Relaxed structures from a DFT study of an N vacancy near the interface of Si3N4 on the polar faces of GaN

They can include metastable forms and reference structures, such as a clean host or a free molecule. Learned potentials proposed many of the starting structures, and made any amorphous part.

A periodic cell (Ga75H21N145Si50, charge +2, net moment 1 μB), relaxed in r2SCAN:
291
Lattice="11.4786 0 0 -0.4415 11.4701 0 -0.2932 -0.2245 23.9293" pbc="T T T"
H 7.268 10.316 0.092
N 6.506 1.514 0.316
N 10.231 1.2 0.411
N 0.067 6.635 0.52
N 9.235 4.438 0.678
N 6.132 4.869 0.733
N 1.721 0.408 0.847
N 3.786 2.694 0.829
N 0.77 3.569 0.842
N 3.078 5.758 0.831
N 2.195 8.844 0.823
N 10.573 9.611 0.793
N 8.32 7.31 0.922
N 5.303 8.035 0.9
N 4.372 11.098 0.945
N 7.488 10.356 1.075
Ga 8.802 2.502 1.273
Ga 5.693 3.02 1.313
Ga 9.296 10.96 1.348
Ga 0.451 1.665 1.367
Ga 10.981 4.89 1.435
Ga 4.767 6.212 1.425
Ga 1.817 7.019 1.365
Ga 10.153 7.819 1.353
Ga 0.873 10.164 1.407
Ga 3.384 0.864 1.518
Ga 2.586 4.087 1.482
Ga 7.847 5.509 1.457
Ga 3.949 9.325 1.461
Ga 7.036 8.565 1.586
Ga 6.621 0.166 1.692
N 0.386 1.726 3.34
N 8.835 2.488 3.317
N 5.705 3.183 3.287
N 10.997 4.823 3.347
N 1.722 7.073 3.343
N 10.128 7.826 3.309
N 9.265 10.922 3.321
N 3.494 0.929 3.448
N 2.6 3.986 3.412
N 7.893 5.52 3.37
N 4.842 6.28 3.379
N 3.945 9.34 3.4
N 0.848 10.106 3.372
N 6.604 0.188 3.545
N 7.032 8.59 3.482
Ga 1.7 0.433 4.017
Ga 10.133 1.218 4.024
Ga 7.066 2.005 4.035
Ga 3.936 2.715 4.026
Ga 0.829 3.494 4.01
Ga 9.243 4.262 4
Ga 6.125 4.979 3.994
Ga 3.046 5.79 3.995
Ga -0.022 6.592 4.023
Ga 8.377 7.303 4.025
Ga 2.159 8.844 4.024
Ga 10.569 9.621 3.992
Ga 5.253 8.056 4.061
Ga 7.529 10.381 4.072
Ga 4.357 11.125 4.087
N 9.236 4.266 5.946
N 6.13 5.005 5.939
N 3.039 5.794 5.949
N 10.552 9.631 5.947
N 1.705 0.446 5.979
N 10.117 1.209 5.98
N 7.029 1.984 5.975
N 3.929 2.734 5.975
N 0.828 3.498 5.96
N -0.046 6.573 5.964
N 8.363 7.325 5.96
N 5.247 8.078 5.992
N 2.152 8.864 5.971
N 7.486 10.393 6
N 4.364 11.143 6.02
Ga 6.582 0.193 6.616
Ga 3.466 0.957 6.628
Ga 0.401 1.722 6.643
Ga 8.792 2.486 6.609
Ga 5.688 3.236 6.616
Ga 2.596 4.011 6.6
Ga 11.001 4.782 6.597
Ga 7.896 5.537 6.564
Ga 4.804 6.281 6.593
Ga 1.73 7.076 6.596
Ga 10.12 7.863 6.608
Ga 7.023 8.6 6.59
Ga 3.914 9.352 6.621
Ga 0.83 10.137 6.631
Ga 9.248 10.897 6.637
N 11 4.787 8.547
N 7.884 5.562 8.499
N 4.798 6.282 8.54
N 1.723 7.083 8.535
N 7.006 8.618 8.527
N 6.558 0.188 8.573
N 3.457 0.966 8.586
N 0.401 1.723 8.613
N 8.769 2.491 8.557
N 5.674 3.233 8.56
N 2.586 4.012 8.558
N 10.115 7.899 8.555
N 3.902 9.352 8.558
N 0.828 10.146 8.604
N 9.228 10.904 8.589
Ga 9.21 4.3 9.127
Ga -0.049 6.598 9.138
Ga 8.342 7.349 9.125
Ga 5.244 8.077 9.135
Ga 10.097 1.223 9.206
Ga 7 1.972 9.198
Ga 3.903 2.751 9.219
Ga 0.84 3.513 9.241
Ga 6.136 5.017 9.156
Ga 3.021 5.796 9.187
Ga 2.143 8.851 9.217
Ga 7.454 10.389 9.188
Ga 4.329 11.137 9.173
Ga 1.718 0.441 9.288
Ga 10.556 9.671 9.289
N 9.188 4.346 11.05
N 8.341 7.384 11.043
N 10.064 1.244 11.147
N 6.138 4.995 11.104
N 3.003 5.803 11.134
N -0.07 6.638 11.059
N 5.247 8.057 11.072
N 4.279 11.097 11.119
N 6.985 1.955 11.171
N 3.894 2.766 11.185
N 0.82 3.531 11.238
N 2.145 8.829 11.173
N 7.431 10.394 11.156
N 1.728 0.437 11.293
N 10.556 9.744 11.324
Ga 10.949 4.869 11.64
Ga 6.484 0.144 11.723
Ga 8.768 2.568 11.685
Ga 7.864 5.631 11.709
Ga 4.794 6.266 11.679
Ga 10.085 7.902 11.737
Ga 6.995 8.595 11.703
Ga 3.927 9.281 11.734
Ga 3.509 0.974 11.825
Ga 5.673 3.235 11.773
Ga 1.668 7.046 11.796
Ga 0.346 1.721 11.857
Ga 2.587 4.062 11.91
Ga 9.123 10.999 11.858
Ga 0.928 10.1 11.989
H 0.188 1.547 13.396
H 3.946 1.195 13.478
N 8.913 2.964 13.535
N 6.07 -0.069 13.554
N 10.763 5.199 13.574
N 8.049 5.795 13.633
N 4.993 6.139 13.577
N 9.974 7.827 13.644
N 6.966 8.323 13.609
N 1.379 7.113 13.724
N 4.04 8.688 13.736
N 2.91 4.303 13.792
N 8.967 0.003 13.941
N 5.55 3.177 13.853
N 1.567 9.807 13.932
H -0.044 4.537 13.985
H 6.517 3.414 14.098
Si 9.114 4.583 14.066
H 4.23 9.637 14.096
Si -0.241 6.826 14.245
Si 8.37 7.433 14.151
Si 5.477 7.637 14.184
Si 4.517 4.695 14.308
H 0.422 2.687 14.416
Si 2.371 8.314 14.443
Si 5.483 1.307 14.478
H 9.28 10.982 14.474
Si 6.912 11.183 14.649
Si 8.773 1.72 14.674
N 7.183 1.392 15.247
N 0.53 3.394 15.153
Si 0.851 10.592 15.191
Si 2.154 3.911 15.261
N 1.478 0.801 15.47
N 10.621 10.647 15.605
N 9.164 4.327 15.736
N 3.361 2.732 15.815
N 4.598 0.462 15.903
N 10.033 1.834 15.889
N 5.672 7.679 15.906
N 8.422 7.866 15.874
N 4.648 4.896 16.039
N -0.408 6.75 15.998
N 6.567 10.244 16.04
Si 10.571 3.45 16.142
N 2.788 7.962 16.14
Si -0.16 0.8 16.215
Si 2.979 1.17 16.227
H 9.017 5.12 16.344
N 1.941 5.19 16.474
Si 7 8.617 16.465
H 6.574 2.168 16.767
Si 4.591 3.382 16.836
N 1.218 9.983 16.818
Si 9.783 7.553 16.861
Si 4.356 7.891 16.91
Si 5.131 10.859 16.925
Si 0.459 5.701 17.142
Si 3.445 5.356 17.247
Si -0.43 10.178 17.218
N 5.929 2.585 17.473
Si 2.436 9.09 17.472
N 4.155 9.551 17.517
N 11.029 4.169 17.598
H 6.791 6.048 17.824
N 2.545 1.261 17.882
N 10.231 8.906 17.871
N -0.198 0.289 17.951
H 1.731 0.71 18.134
N 9.389 6.422 18.074
N 4.094 6.661 18.148
N 3.629 3.9 18.201
N 6.954 8.798 18.203
H 8.925 2.122 18.275
N 6.473 0.128 18.386
N 0.56 6.677 18.57
Si 7.924 5.99 18.762
Si 5.97 1.698 18.931
Si 2.82 2.589 18.892
Si 7.185 10.398 18.947
N 9.592 2.181 19.046
Si 10.039 3.862 19.034
N 2.001 8.744 19.156
N 8.372 4.457 19.349
Si 10.299 0.668 19.372
Si 10.549 6.451 19.373
Si 10.027 9.272 19.543
N 8.849 10.67 19.461
Si 6.467 8.077 19.745
N 4.234 1.873 19.834
Si 4.258 6.194 19.869
Si 1.561 7.227 19.878
N 1.574 3.015 20.017
N 10.964 4.895 20.066
Si 1.69 10.133 20.147
N 5.416 4.829 20.194
N 2.549 5.832 20.241
N 7.495 6.839 20.237
N 6.541 2.522 20.325
N 9.9 7.762 20.292
N -0.036 9.936 20.34
N 6.51 9.726 20.403
N 2.075 0.367 20.481
Si 7.148 4.127 20.469
N 4.894 7.791 20.457
Si 1.189 4.632 20.605
N 3.464 10.301 20.648
Si 4.968 3.231 20.733
Si 3.709 0.501 20.893
Si 1.086 1.621 21.035
H -0.358 10.69 20.954
N 10.947 0.972 21.059
Si 4.861 9.466 21.082
N 0.728 7.382 21.521
Si 8.714 7.361 21.46
H 0.175 8.236 21.467
Si 7.313 10.124 21.953
N 8.391 0.289 22.163
N 7.36 4.33 22.194
N 4.471 3.531 22.34
N 0.803 4.82 22.308
N 9.571 6.026 22.332
N 8.211 8.746 22.285
N 4.022 0.901 22.481
Si 9.836 1.259 22.508
N 1.614 2.258 22.547
N 10.126 3.038 22.516
N 5.554 10.277 22.514
H 5.381 6.054 22.566
Si -0.131 6.237 22.644
H 7.643 0.798 22.657
Si 8.987 4.405 22.851
Si 5.746 4.673 22.926
Si 3.329 2.382 23.059
Si 0.363 3.362 23.059
Si 5.195 0.088 23.429
H 1.916 8.62 23.732
H 10.224 9.392 23.702
H 7.965 7.229 23.843
H 5.067 7.838 23.812

A periodic cell (Ga75H21N145Si50, charge +2, net moment 1 μB), relaxed in r2SCAN:
291
Lattice="11.4786 0 0 -0.4415 11.4701 0 -0.2932 -0.2245 23.9293" pbc="T T T"
H 7.277 10.263 0.049
N 10.176 1.19 0.446
N 0.054 6.586 0.52
N 9.195 4.371 0.684
N 6.122 4.935 0.746
N 1.7 0.395 0.824
N 7.012 1.924 0.762
N 3.868 2.661 0.804
N 0.782 3.521 0.822
N 3.074 5.741 0.83
N 2.182 8.825 0.833
N 10.555 9.6 0.78
N 4.299 11.085 0.805
N 8.312 7.322 0.912
N 5.276 8.044 0.918
N 7.441 10.372 1.035
Ga 8.749 2.467 1.267
Ga 10.149 7.803 1.342
Ga 9.257 10.934 1.344
Ga 0.421 1.64 1.371
Ga 5.713 3.124 1.415
Ga 2.605 4.053 1.45
Ga 10.972 4.835 1.417
Ga 4.753 6.228 1.433
Ga 1.801 6.991 1.366
Ga 0.854 10.15 1.401
Ga 6.559 0.248 1.48
Ga 3.364 0.878 1.491
Ga 7.849 5.528 1.454
Ga 3.925 9.306 1.511
Ga 7.014 8.58 1.58
N 0.366 1.717 3.334
N 8.803 2.482 3.265
N 10.979 4.808 3.329
N 1.704 7.066 3.341
N 10.116 7.823 3.298
N 9.234 10.917 3.307
N 6.543 0.179 3.411
N 3.478 0.931 3.417
N 5.665 3.234 3.36
N 2.584 3.979 3.388
N 7.879 5.527 3.367
N 4.82 6.293 3.386
N 3.918 9.347 3.417
N 0.825 10.103 3.363
N 7.013 8.591 3.472
Ga 1.685 0.429 4.008
Ga 10.102 1.219 4
Ga 7.022 1.979 3.979
Ga 3.91 2.719 4.036
Ga 0.816 3.488 3.996
Ga 9.22 4.25 3.98
Ga 6.11 5.008 4.023
Ga 3.029 5.783 3.99
Ga -0.043 6.581 4.012
Ga 8.363 7.311 4.019
Ga 2.129 8.84 4.027
Ga 10.542 9.622 3.983
Ga 7.468 10.406 4.02
Ga 5.237 8.062 4.066
Ga 4.351 11.14 4.069
N 7.012 1.981 5.936
N 0.814 3.502 5.948
N 9.219 4.267 5.926
N 3.024 5.796 5.945
N 10.534 9.638 5.937
N 1.691 0.449 5.968
N 10.098 1.218 5.957
N 3.907 2.737 5.979
N 6.119 5.024 5.958
N -0.062 6.575 5.954
N 8.35 7.335 5.953
N 5.23 8.089 5.992
N 2.133 8.868 5.969
N 7.459 10.408 5.962
N 4.347 11.154 6.004
Ga 6.565 0.202 6.604
Ga 3.449 0.96 6.626
Ga 0.383 1.726 6.628
Ga 8.769 2.488 6.59
Ga 5.678 3.239 6.597
Ga 2.579 4.017 6.601
Ga 10.984 4.783 6.587
Ga 7.889 5.547 6.562
Ga 4.787 6.293 6.598
Ga 1.713 7.079 6.592
Ga 10.107 7.869 6.602
Ga 7.01 8.616 6.576
Ga 3.897 9.364 6.614
Ga 0.812 10.143 6.627
Ga 9.222 10.905 6.613
N 8.759 2.503 8.541
N 5.668 3.243 8.546
N 10.991 4.797 8.538
N 7.881 5.574 8.496
N 4.788 6.298 8.543
N 1.713 7.096 8.531
N 10.108 7.91 8.55
N 6.999 8.633 8.516
N 6.548 0.2 8.563
N 3.445 0.974 8.582
N 0.39 1.732 8.6
N 2.575 4.024 8.556
N 3.89 9.365 8.553
N 0.817 10.157 8.599
N 9.217 10.915 8.571
Ga 9.203 4.31 9.124
Ga 6.13 5.028 9.147
Ga -0.057 6.609 9.137
Ga 8.334 7.362 9.121
Ga 5.237 8.094 9.132
Ga 10.085 1.234 9.195
Ga 6.993 1.983 9.19
Ga 3.897 2.761 9.207
Ga 0.828 3.522 9.234
Ga 3.01 5.81 9.185
Ga 2.132 8.865 9.221
Ga 7.446 10.402 9.181
Ga 4.32 11.148 9.17
Ga 1.707 0.451 9.285
Ga 10.545 9.685 9.281
N 9.187 4.363 11.048
N 8.338 7.4 11.041
N 10.06 1.259 11.137
N 6.137 5.011 11.097
N 3 5.823 11.129
N -0.067 6.656 11.059
N 5.246 8.08 11.07
N 7.431 10.409 11.149
N 4.277 11.113 11.115
N 6.986 1.972 11.163
N 3.892 2.78 11.171
N 0.814 3.544 11.231
N 2.14 8.85 11.182
N 1.725 0.451 11.291
N 10.552 9.761 11.32
Ga 10.949 4.887 11.641
Ga 6.483 0.16 11.715
Ga 8.768 2.585 11.686
Ga 7.862 5.648 11.711
Ga 4.793 6.287 11.668
Ga 10.083 7.918 11.735
Ga 6.996 8.612 11.705
Ga 3.924 9.301 11.741
Ga 3.506 0.991 11.821
Ga 5.671 3.25 11.759
Ga 1.67 7.065 11.807
Ga 0.342 1.734 11.853
Ga 2.585 4.076 11.89
Ga 9.122 11.015 11.855
Ga 0.921 10.119 12.004
H 0.189 1.544 13.391
N 6.079 -0.053 13.546
H 3.946 1.207 13.467
N 8.93 2.983 13.538
N 10.773 5.228 13.576
N 8.058 5.816 13.637
N 4.998 6.168 13.563
N 9.982 7.852 13.643
N 6.973 8.344 13.615
N 1.393 7.139 13.737
N 4.038 8.714 13.75
N 5.555 3.196 13.838
N 2.916 4.317 13.765
N 8.984 0.014 13.942
H -0.036 4.56 13.986
N 1.553 9.828 13.974
H 6.523 3.435 14.081
Si 9.127 4.605 14.067
H 4.235 9.662 14.107
Si -0.231 6.856 14.249
Si 8.381 7.456 14.158
Si 5.48 7.662 14.187
Si 4.521 4.717 14.279
H 0.422 2.684 14.408
Si 5.5 1.326 14.471
Si 2.371 8.347 14.473
H 9.288 10.99 14.479
Si 6.921 11.201 14.641
Si 8.791 1.736 14.678
N 0.533 3.404 15.131
N 7.194 1.413 15.229
Si 2.152 3.927 15.23
Si 0.855 10.595 15.256
N 1.479 0.809 15.499
N 9.187 4.353 15.736
N 10.629 10.651 15.683
N 3.359 2.755 15.8
N 4.613 0.484 15.896
N 10.051 1.845 15.889
N 5.674 7.714 15.911
N 8.443 7.901 15.884
N 4.649 4.929 16.002
N -0.392 6.799 16.006
N 6.571 10.268 16.032
Si 10.584 3.46 16.137
Si 2.993 1.191 16.222
N 2.788 8.033 16.181
Si -0.153 0.817 16.254
H 9.05 5.147 16.345
N 1.935 5.23 16.417
Si 7.014 8.648 16.462
H 6.609 2.253 16.734
Si 4.59 3.422 16.809
Si 9.808 7.605 16.881
Si 4.357 7.938 16.917
N 1.234 10.018 16.909
Si 5.154 10.896 16.931
Si 0.479 5.741 17.135
Si 3.436 5.4 17.182
Si -0.412 10.217 17.302
N 5.946 2.647 17.434
N 11.065 4.17 17.593
Si 2.459 9.145 17.584
N 4.184 9.591 17.577
H 6.854 6.051 17.788
N 2.6 1.292 17.881
N 10.249 8.939 17.945
N -0.182 0.339 18.009
N 9.445 6.439 18.07
N 4.079 6.677 18.117
H 1.9 0.644 18.216
N 3.612 3.963 18.157
N 6.981 8.827 18.198
N 6.512 0.175 18.366
N 0.621 6.74 18.565
Si 7.976 6.003 18.742
Si 6.018 1.757 18.883
Si 2.839 2.643 18.864
Si 10.079 3.864 19.021
Si 7.185 10.421 18.974
N 9.615 2.204 19.168
N 2.123 8.792 19.335
Si 10.326 0.671 19.42
N 8.426 4.487 19.367
Si 10.607 6.467 19.372
N 8.856 10.682 19.524
H 8.715 2.23 19.646
Si 10.045 9.274 19.635
Si 6.481 8.084 19.714
N 4.274 2.002 19.776
Si 4.268 6.136 19.804
Si 1.617 7.208 19.921
N 1.598 2.958 20.022
N 11.024 4.91 20.039
N 5.452 4.832 20.152
N 2.578 5.788 20.247
N 7.508 6.837 20.211
N 6.617 2.55 20.29
N 9.921 7.731 20.315
N 4.907 7.712 20.377
N 6.442 9.725 20.393
N 2.251 0.247 20.47
Si 7.169 4.191 20.459
N -0.052 9.883 20.546
Si 1.689 9.994 20.527
Si 1.213 4.586 20.604
Si 3.938 0.514 20.712
Si 5.032 3.252 20.724
Si 1.206 1.517 21.045
N 11.034 0.889 21.129
H -0.389 10.696 21.085
Si 4.753 9.245 21.151
N 0.738 7.313 21.539
Si 8.722 7.315 21.456
H 0.171 8.159 21.5
N 3.158 9.783 21.688
Si 7.257 10.045 21.951
N 8.351 0.231 22.182
N 7.363 4.342 22.193
N 4.53 3.515 22.328
N 0.819 4.755 22.304
N 9.58 5.971 22.331
N 8.202 8.698 22.266
N 4.183 0.871 22.378
Si 9.829 1.207 22.536
N 1.709 2.199 22.545
N 10.129 2.983 22.512
H 5.378 6.042 22.537
Si -0.123 6.17 22.64
N 5.521 9.955 22.565
H 7.601 0.755 22.658
Si 8.988 4.358 22.854
Si 5.76 4.677 22.942
Si 3.45 2.311 23.027
Si 0.408 3.285 23.036
Si 4.081 10.795 23.02
H 1.933 8.596 23.741
H 10.208 9.379 23.688
H 7.953 7.246 23.833
H 5.032 7.868 23.831

A periodic cell (Ga75H21N145Si50, net moment 1 μB), relaxed in r2SCAN:
291
Lattice="11.4786 0 0 -0.4415 11.4701 0 -0.2932 -0.2245 23.9293" pbc="T T T"
H 7.273 10.243 0.04
N 10.174 1.184 0.446
N 0.044 6.574 0.515
N 9.186 4.365 0.685
N 6.109 4.925 0.745
N 1.691 0.386 0.842
N 7.004 1.92 0.772
N 3.864 2.642 0.793
N 0.774 3.511 0.819
N 3.065 5.73 0.836
N 2.169 8.813 0.845
N 10.543 9.592 0.781
N 4.283 11.068 0.831
N 8.298 7.315 0.915
N 5.262 8.042 0.91
N 7.423 10.364 1.028
Ga 8.743 2.455 1.268
Ga 10.139 7.792 1.339
Ga 9.243 10.93 1.336
Ga 0.409 1.632 1.372
Ga 5.7 3.114 1.412
Ga 2.601 4.034 1.437
Ga 10.965 4.827 1.414
Ga 4.746 6.225 1.423
Ga 1.79 6.982 1.358
Ga 0.845 10.138 1.402
Ga 6.534 0.239 1.463
Ga 3.358 0.868 1.498
Ga 7.837 5.519 1.451
Ga 3.91 9.294 1.526
Ga 6.998 8.573 1.576
N 0.358 1.712 3.34
N 8.794 2.478 3.272
N 10.972 4.801 3.331
N 1.696 7.058 3.342
N 10.107 7.817 3.3
N 9.224 10.911 3.306
N 6.534 0.173 3.408
N 3.47 0.926 3.428
N 5.655 3.229 3.363
N 2.577 3.97 3.384
N 7.87 5.522 3.368
N 4.813 6.289 3.385
N 3.91 9.338 3.434
N 0.816 10.095 3.37
N 7.002 8.586 3.472
Ga 1.676 0.422 4.009
Ga 10.092 1.213 4
Ga 7.015 1.972 3.976
Ga 3.902 2.714 4.04
Ga 0.809 3.483 3.997
Ga 9.212 4.244 3.982
Ga 6.102 5.002 4.023
Ga 3.022 5.776 3.984
Ga -0.05 6.574 4.011
Ga 8.355 7.307 4.017
Ga 2.119 8.831 4.031
Ga 10.531 9.616 3.984
Ga 7.459 10.403 4.018
Ga 5.23 8.055 4.071
Ga 4.346 11.134 4.071
N 7.006 1.977 5.941
N 9.215 4.264 5.934
N 3.021 5.792 5.948
N 10.529 9.634 5.943
N 1.686 0.445 5.974
N 10.092 1.213 5.961
N 3.903 2.734 5.986
N 0.811 3.499 5.953
N 6.114 5.021 5.963
N -0.066 6.57 5.958
N 8.344 7.331 5.957
N 5.226 8.084 6.001
N 2.128 8.862 5.977
N 7.454 10.403 5.967
N 4.343 11.15 6.011
Ga 6.561 0.199 6.609
Ga 3.444 0.957 6.631
Ga 0.378 1.723 6.631
Ga 8.764 2.485 6.593
Ga 5.674 3.235 6.602
Ga 2.575 4.014 6.606
Ga 10.98 4.779 6.591
Ga 7.885 5.544 6.566
Ga 4.782 6.289 6.603
Ga 1.709 7.074 6.597
Ga 10.103 7.864 6.604
Ga 7.006 8.613 6.581
Ga 3.892 9.361 6.619
Ga 0.807 10.139 6.632
Ga 9.217 10.901 6.616
N 8.756 2.503 8.549
N 10.989 4.797 8.547
N 7.878 5.574 8.505
N 1.713 7.095 8.54
N 6.997 8.632 8.525
N 6.546 0.199 8.571
N 3.443 0.973 8.591
N 0.386 1.732 8.607
N 5.665 3.244 8.555
N 2.574 4.024 8.566
N 4.785 6.298 8.552
N 10.106 7.907 8.556
N 3.888 9.364 8.561
N 0.817 10.155 8.607
N 9.215 10.914 8.578
Ga 9.201 4.31 9.13
Ga -0.058 6.609 9.144
Ga 8.333 7.362 9.129
Ga 5.235 8.095 9.141
Ga 10.084 1.233 9.201
Ga 6.991 1.984 9.198
Ga 3.896 2.76 9.217
Ga 0.826 3.521 9.242
Ga 6.128 5.028 9.156
Ga 3.009 5.809 9.196
Ga 2.131 8.864 9.231
Ga 7.445 10.402 9.189
Ga 4.319 11.148 9.178
Ga 1.702 0.451 9.293
Ga 10.544 9.683 9.289
N 8.341 7.4 11.05
N 10.06 1.26 11.145
N 9.189 4.366 11.058
N 6.14 5.015 11.107
N 3.003 5.823 11.142
N -0.063 6.656 11.069
N 5.248 8.083 11.081
N 4.278 11.114 11.126
N 6.987 1.975 11.173
N 3.896 2.781 11.185
N 0.817 3.546 11.243
N 2.143 8.85 11.195
N 7.434 10.41 11.158
N 1.723 0.451 11.305
N 10.556 9.759 11.331
Ga 6.487 0.161 11.722
Ga 8.77 2.587 11.695
Ga 10.952 4.889 11.65
Ga 7.864 5.65 11.722
Ga 4.796 6.291 11.68
Ga 10.087 7.919 11.744
Ga 7 8.614 11.715
Ga 3.505 0.991 11.831
Ga 5.674 3.255 11.776
Ga 1.674 7.067 11.822
Ga 3.926 9.304 11.758
Ga 0.341 1.735 11.863
Ga 2.588 4.077 11.906
Ga 9.128 11.014 11.868
Ga 0.923 10.119 12.022
H 0.178 1.566 13.403
H 3.996 1.23 13.503
N 8.941 2.987 13.546
N 6.09 -0.061 13.55
N 10.781 5.231 13.589
N 8.067 5.818 13.649
N 5.003 6.176 13.575
N 6.981 8.341 13.623
N 9.989 7.851 13.653
N 5.567 3.22 13.842
N 2.921 4.326 13.781
N 1.4 7.139 13.754
N 4.044 8.716 13.768
N 8.995 0.017 13.958
H -0.028 4.563 13.998
N 1.562 9.822 13.995
H 6.534 3.456 14.089
Si 9.136 4.607 14.079
H 4.238 9.664 14.127
Si 8.39 7.46 14.173
Si 5.487 7.667 14.203
Si 4.529 4.725 14.292
Si -0.224 6.86 14.266
H 0.433 2.693 14.422
Si 5.486 1.318 14.468
Si 2.377 8.346 14.501
H 9.299 10.993 14.492
Si 6.928 11.208 14.649
Si 8.8 1.738 14.687
N 0.544 3.41 15.148
N 7.2 1.418 15.223
Si 2.165 3.932 15.251
Si 0.873 10.593 15.278
N 1.497 0.81 15.492
N 9.194 4.356 15.747
N 10.648 10.654 15.699
N 3.371 2.753 15.804
N 4.626 0.477 15.907
N 10.066 1.85 15.892
N 5.681 7.716 15.924
N 8.456 7.91 15.895
N 4.653 4.931 16.012
N -0.383 6.807 16.02
N 6.577 10.266 16.028
Si 3.009 1.188 16.227
Si 10.592 3.466 16.152
N 2.789 8.04 16.204
Si -0.132 0.825 16.259
H 9.054 5.15 16.358
N 1.946 5.228 16.445
Si 7.022 8.653 16.479
H 6.629 2.258 16.72
Si 4.607 3.419 16.811
Si 9.821 7.623 16.902
Si 4.361 7.941 16.93
N 1.255 10.031 16.935
Si 5.176 10.9 16.948
Si 3.45 5.391 17.213
Si 0.488 5.751 17.157
Si -0.393 10.235 17.326
N 5.972 2.656 17.422
N 11.068 4.184 17.604
Si 2.471 9.157 17.635
N 4.198 9.594 17.586
H 6.87 6.061 17.785
N 2.617 1.29 17.878
N -0.159 0.367 18.006
N 10.273 8.952 17.965
N 9.453 6.459 18.087
N 4.084 6.681 18.126
N 3.637 3.944 18.164
N 7.006 8.843 18.201
N 6.559 0.194 18.345
H 1.992 0.596 18.26
N 0.625 6.755 18.581
Si 7.974 6.042 18.759
Si 6.042 1.765 18.875
Si 2.884 2.616 18.882
Si 10.079 3.886 19.035
Si 7.237 10.441 18.968
N 9.62 2.224 19.166
Si 10.357 0.698 19.421
N 8.436 4.527 19.389
Si 10.611 6.484 19.4
N 2.125 8.809 19.389
N 8.904 10.712 19.51
H 8.723 2.241 19.651
Si 6.459 8.148 19.749
Si 10.059 9.295 19.663
N 4.327 1.954 19.763
Si 4.28 6.215 19.837
Si 1.619 7.219 19.946
N 1.646 2.954 20.035
N -0.437 4.916 20.046
N 5.443 4.856 20.169
N 7.474 6.865 20.221
N 6.639 2.581 20.272
N 2.589 5.805 20.258
N 9.895 7.746 20.328
N 4.87 7.833 20.353
N 6.516 9.774 20.373
N 2.296 0.222 20.464
Si 7.162 4.225 20.463
Si 1.24 4.583 20.61
N -0.061 9.875 20.613
Si 4.04 0.388 20.671
Si 5.038 3.244 20.712
Si 1.69 9.977 20.655
Si 1.256 1.489 21.043
Si 4.606 9.51 20.993
N 11.061 0.907 21.113
H -0.399 10.707 21.119
N 0.707 7.291 21.534
Si 8.69 7.337 21.471
H 0.16 8.151 21.515
N 2.989 9.654 21.899
Si 7.194 10.053 21.956
N 8.349 0.237 22.177
N 7.351 4.352 22.199
N 4.532 3.484 22.32
N 0.818 4.743 22.306
N 9.564 5.97 22.33
N 8.158 8.704 22.299
N 4.166 0.824 22.366
Si 9.831 1.2 22.528
N 10.119 2.981 22.51
H 5.34 6.026 22.544
N 5.451 10.002 22.497
H 7.602 0.777 22.639
N 1.707 2.183 22.551
Si -0.138 6.156 22.634
Si 8.976 4.357 22.854
Si 5.741 4.663 22.938
Si 3.456 2.259 23.008
Si 0.405 3.268 23.029
Si 3.984 10.732 23.037
H 10.2 9.373 23.689
H 7.936 7.25 23.836
H 5 7.891 23.821
H 1.96 8.616 23.753
